Relaxed structures: Pnma Ca2GeO4(101) on P-4m2 HgCdTe2(001) [zincblende (100)]

1 cell of Ca2GeO4(101) on 4 of HgCdTe2(001), with [010] along [110]; the film is strained by +4.3% and −3.7% in the plane and +0.2% along its normal. The learned potential PET-MAD placed the film on the substrate, for up to three pairs of terminations. DFT then relaxed up to 6 Å on each side of the interface, with the rest of the substrate held and the rest of the film rigid, and the same atoms of each slab alone.

The interface (32 Ca, 16 Cd, 16 Ge, 16 Hg, 64 O and 32 Te atoms), relaxed in r2SCAN+rVV10:
176
Lattice="4.6089 4.6089 0 -9.2178 9.2178 0 0 0 57.6" pbc="T T F"
Hg 0.001 0.001 6.819
Hg -4.608 4.61 6.819
Te -0.002 2.632 6.937
Te 0.002 6.585 6.926
Te -4.611 7.241 6.937
Te -4.607 11.194 6.926
Cd -2.3 6.905 8.627
Cd 2.303 6.905 8.63
Cd -6.909 11.514 8.627
Cd -2.306 11.514 8.63
Te -2.317 4.601 10.261
Te 2.315 4.601 10.262
Te -6.926 9.21 10.261
Te -2.294 9.21 10.262
Hg 0 0 11.909
Hg -4.609 4.609 11.909
Hg 0 4.609 11.909
Hg -4.609 9.218 11.909
Te 0 2.304 13.555
Te -4.609 6.913 13.555
Te 0 6.913 13.555
Te -4.609 11.522 13.555
Cd -2.305 2.304 15.187
Cd 2.304 2.304 15.187
Cd -6.913 6.913 15.187
Cd -2.304 6.913 15.187
Te -2.304 4.609 16.819
Te 2.304 4.609 16.819
Te -6.913 9.218 16.819
Te -2.304 9.218 16.819
Hg 0 0 18.464
Hg -4.609 4.609 18.464
Hg 0 4.609 18.464
Hg -4.609 9.218 18.464
Te 0 2.304 20.11
Te -4.609 6.913 20.11
Te 0 6.913 20.11
Te -4.609 11.522 20.11
Cd -2.305 2.304 21.742
Cd 2.304 2.304 21.742
Cd -6.913 6.913 21.742
Cd -2.304 6.913 21.742
Te -2.304 4.609 23.374
Te 2.304 4.609 23.374
Te -6.913 9.218 23.374
Te -2.304 9.218 23.374
Hg 0 0 25.02
Hg -4.609 4.609 25.02
Hg 0 4.609 25.02
Hg -4.609 9.218 25.02
Te -4.619 11.514 26.637
Te -0.037 2.324 26.667
Te -4.604 6.912 26.656
Te -0.026 6.886 26.665
Cd 2.301 2.307 28.245
Cd -2.322 6.824 28.314
Cd 2.256 6.836 28.293
Cd -2.316 11.416 28.255
Te -7.198 9.195 29.836
Te -2.103 9.147 29.881
Te -2.562 4.52 30.046
Te 2.594 4.581 29.987
Hg 0.029 4.376 30.747
Hg -4.718 9.132 30.82
Ca 0.219 0.893 32.372
Ca -4.742 5.296 32.397
O 0.069 3.05 32.74
O -5.899 7.174 32.766
O -3.962 9.253 32.901
O 2.933 5.057 33.458
Ca 1.293 6.583 33.715
Ca -3.325 11.247 33.74
O -3.478 6.495 33.806
Ge -4.591 7.857 33.771
O -0.315 8.261 33.85
O -8.367 8.96 34.195
Ge -0.229 3.478 34.404
O -5.554 11.547 34.419
Ge 3.732 4.048 34.666
O 0.033 5.167 34.845
O -1.923 3.245 34.878
O -2.224 10.095 35.315
O -5.133 8.347 35.374
Ge -0.978 8.814 35.364
Ca -2.318 5.531 35.564
Ca -6.852 10.107 35.582
O 0.661 2.579 35.651
O 3.276 4.578 36.282
O -4.383 4.944 36.437
O -1.756 7.607 36.391
Ca -1.262 2.203 36.944
Ca 1.031 4.49 36.948
Ca -3.586 9.124 36.93
Ca -5.841 6.794 36.951
O -7.377 8.639 37.488
O -5.424 10.609 37.504
O -1.223 4.454 37.593
O 1.385 6.44 38.107
Ca -4.907 12.74 38.249
Ca -0.286 8.113 38.255
Ge -6.14 9.363 38.534
O -2.062 9.901 38.515
O -4.873 8.105 38.56
O -0.672 1.24 39.045
O 1.983 3.904 39.043
Ge -1.755 4.975 39.168
Ge 2.225 5.608 39.452
O -3.467 4.738 39.575
O -1.511 6.679 39.578
O -6.686 9.899 40.104
Ge -2.608 10.439 40.085
O -3.878 11.695 40.057
Ca 0.754 2.473 40.365
Ca -3.842 7.064 40.369
O -0.917 4.144 40.514
O 1.697 6.128 41.034
O -5.981 6.557 41.132
O -3.343 9.213 41.134
Ca -2.88 3.797 41.691
Ca -0.574 6.102 41.691
Ca -7.489 8.406 41.691
Ca -5.184 10.71 41.692
O 2.2 2.985 42.248
O 0.224 1.037 42.252
O -2.841 6.071 42.351
O -0.232 8.057 42.87
Ca 2.694 5.139 43.013
Ca -1.903 9.73 43.018
Ge 1.461 1.762 43.298
O -6.49 9.722 43.324
O -3.679 11.518 43.279
O -2.29 2.857 43.809
O 0.366 5.521 43.806
Ge -3.372 6.592 43.932
Ge 0.609 7.225 44.216
O -5.084 6.355 44.338
O -3.128 8.297 44.342
O 3.723 4.095 44.821
Ge -4.225 12.056 44.849
O 0.915 2.298 44.868
Ca -0.863 4.09 45.129
Ca -5.459 8.681 45.132
O -2.534 5.761 45.278
O 0.085 7.729 45.792
O -7.59 8.173 45.885
O -4.958 10.825 45.897
Ca -4.49 5.349 46.412
Ca 0.136 0.801 46.463
Ca 2.432 3.193 46.506
Ca -2.149 7.674 46.452
O 0.507 4.625 46.929
O -1.414 2.559 46.961
O -4.377 7.534 47.175
O -1.812 9.604 47.684
Ca -3.485 11.324 47.732
Ge -0.266 3.429 47.967
Ca 1.163 6.591 47.972
O -5.143 13.124 48.094
O 1.085 2.25 48.154
O -3.818 4.409 48.498
O -1.121 7.045 48.536
Ge -4.894 8.012 48.78
Ge -0.895 8.758 48.968
O -4.691 9.79 49.013
O -6.608 7.826 49.081
O -0.897 3.98 49.491
Ca -6.964 10.054 49.499
O 1.949 5.101 49.667
Ca -2.458 5.691 49.67
Ge 3.554 4.354 49.77
O -3.841 7.465 50.09
O 0.199 0.76 50.506
Ca 0.879 3.239 50.638
O -1.283 9.196 50.58
O -6.127 12.019 50.575
Ca -3.358 9.568 50.776

The strained slab of Pnma Ca2GeO4(101) alone (32 Ca, 16 Ge and 64 O atoms), relaxed in r2SCAN+rVV10:
112
Lattice="4.6089 4.6089 0 -9.2178 9.2178 0 0 0 32" pbc="T T F"
Ca 0.575 1.03 6.947
O 0.173 3.105 7.1
O -6.184 7.463 7.117
Ca -1.127 9.866 7.073
O -3.627 9.173 7.172
O 3.081 5.141 7.616
Ge -4.633 7.926 7.925
O -3.886 6.322 8.034
Ca 1.299 6.527 8.017
O -0.403 8.088 8.198
Ca -3.562 11.221 8.171
O -5.784 11.582 8.604
Ge -0.239 3.482 8.724
O -8.423 8.884 8.684
Ge 3.623 4.078 8.918
O -1.951 3.251 9.159
O 0.025 5.168 9.198
O -2.13 10.072 9.529
O -5.072 8.45 9.599
Ca -2.402 5.529 9.73
Ge -0.962 8.712 9.723
O 0.612 2.551 9.992
Ca -6.882 10.095 9.959
O 3.152 4.59 10.526
O -1.834 7.567 10.729
O -4.369 4.868 10.761
Ca -1.32 2.212 11.236
Ca -5.787 6.803 11.185
Ca -3.579 9.129 11.231
Ca 0.965 4.482 11.28
O -7.377 8.618 11.794
O -5.433 10.609 11.806
O -1.264 4.444 11.897
O 1.374 6.436 12.413
Ca -0.297 8.109 12.561
Ca -4.918 12.736 12.556
Ge -6.151 9.359 12.841
O -2.073 9.897 12.822
O -4.884 8.101 12.867
O 1.972 3.9 13.349
O -0.684 1.237 13.351
Ge -1.766 4.972 13.475
Ge 2.214 5.604 13.758
O -3.478 4.734 13.881
O -1.522 6.676 13.884
O -6.697 9.895 14.411
Ge -2.619 10.435 14.392
O -3.889 11.692 14.364
Ca 0.743 2.469 14.672
Ca -3.853 7.061 14.675
O -0.929 4.14 14.821
O 1.686 6.124 15.341
O -5.992 6.553 15.438
O -3.354 9.21 15.441
Ca -2.891 3.793 15.997
Ca -0.585 6.098 15.998
Ca -7.5 8.402 15.998
Ca -5.196 10.707 15.998
O 0.213 1.033 16.558
O 2.188 2.982 16.555
O -2.853 6.067 16.657
O -0.243 8.054 17.177
Ca 2.683 5.136 17.32
Ca -1.914 9.726 17.325
Ge 1.45 1.758 17.604
O -6.501 9.718 17.63
O -3.69 11.514 17.585
O -2.301 2.854 18.115
O 0.355 5.517 18.113
Ge -3.383 6.589 18.238
Ge 0.597 7.221 18.522
O -5.095 6.351 18.645
O -3.139 8.293 18.648
O 3.712 4.091 19.128
O 0.903 2.294 19.174
Ge -4.236 12.052 19.155
Ca -0.874 4.086 19.436
Ca -5.47 8.678 19.439
O -2.546 5.757 19.585
O 0.074 7.725 20.099
O -7.601 8.169 20.191
O -4.969 10.821 20.203
Ca -4.501 5.345 20.719
Ca 0.125 0.797 20.769
Ca 2.42 3.189 20.812
Ca -2.16 7.67 20.758
O 0.496 4.622 21.235
O -1.425 2.556 21.267
O -4.388 7.53 21.481
O -1.823 9.6 21.991
Ca -3.496 11.321 22.038
Ge -0.277 3.425 22.273
Ca 1.152 6.587 22.279
O -5.154 13.121 22.4
O 1.074 2.247 22.46
O -3.829 4.405 22.805
O -1.132 7.041 22.843
Ge -4.905 8.008 23.086
Ge -0.906 8.754 23.274
O -4.702 9.786 23.32
O -6.619 7.822 23.387
O -0.908 3.976 23.798
Ca -6.975 10.05 23.805
O 1.938 5.097 23.973
Ca -2.469 5.687 23.977
Ge 3.543 4.351 24.076
O -3.852 7.461 24.396
O 0.188 0.756 24.812
Ca 0.867 3.235 24.945
O -1.294 9.192 24.887
O -6.138 12.015 24.881
Ca -3.369 9.564 25.083
